Relaxed surfaces of Sc2IrO6 (P42/mnm)

Miller indices refer to the conventional cell with roughly a = 4.8 Å, c = 9.5 Å. A slab's termination, or an adsorbate's site, needn't be the most stable one. Unless it was free, the lattice is the bulk crystal's, which may come from another functional.

A (110) slab (8 Ir, 48 O and 16 Sc atoms), relaxed in r2SCAN:
72
Lattice="6.7048 0 0 0 9.3506 0 0 0 28.8265" pbc="T T F"
O 3.352 4.675 7.547
O 0 1.441 8.091
O 0 7.91 8.091
Ir 0 0 9.215
O 1.995 0 9.229
O 4.71 0 9.229
O 2.03 3.181 9.303
O 4.675 3.181 9.303
Ir 3.352 4.675 9.271
O 2.03 6.17 9.303
O 4.675 6.17 9.303
Sc 3.352 1.567 9.5
Sc 3.352 7.783 9.5
Sc 0 2.971 9.574
Sc 0 6.38 9.574
O 0 1.377 10.683
O 0 7.974 10.683
O 0 4.675 10.785
O 3.352 4.675 11.208
O 3.352 1.449 11.477
O 3.352 7.902 11.477
Sc 0 1.554 12.726
Sc 3.352 3.123 12.724
O 1.279 3.238 12.714
O 5.426 3.238 12.714
Ir 0 4.675 12.731
O 1.279 6.113 12.714
O 5.426 6.113 12.714
Sc 3.352 6.228 12.724
Sc 0 7.797 12.726
O 1.429 0 12.778
Ir 3.352 0 12.784
O 5.275 0 12.778
O 3.352 1.459 14.019
O 3.352 7.892 14.019
O 3.352 4.675 14.158
O 0 4.675 14.669
O 0 1.459 14.808
O 0 7.892 14.808
Ir 0 0 16.043
O 1.923 0 16.049
O 4.782 0 16.049
Sc 3.352 1.554 16.101
Sc 0 3.123 16.103
O 2.074 3.238 16.113
O 4.631 3.238 16.113
Ir 3.352 4.675 16.096
O 2.074 6.113 16.113
O 4.631 6.113 16.113
Sc 0 6.228 16.103
Sc 3.352 7.797 16.101
O 0 1.449 17.35
O 0 7.902 17.35
O 0 4.675 17.619
O 3.352 4.675 18.042
O 3.352 1.377 18.145
O 3.352 7.974 18.145
Sc 0 1.567 19.327
Sc 3.352 2.971 19.253
Sc 3.352 6.38 19.253
Sc 0 7.783 19.327
O 1.323 3.181 19.524
O 5.382 3.181 19.524
O 1.323 6.17 19.524
O 5.382 6.17 19.524
O 1.358 0 19.598
Ir 3.352 0 19.612
O 5.347 0 19.598
Ir 0 4.675 19.556
O 3.352 1.441 20.736
O 3.352 7.91 20.736
O 0 4.675 21.28
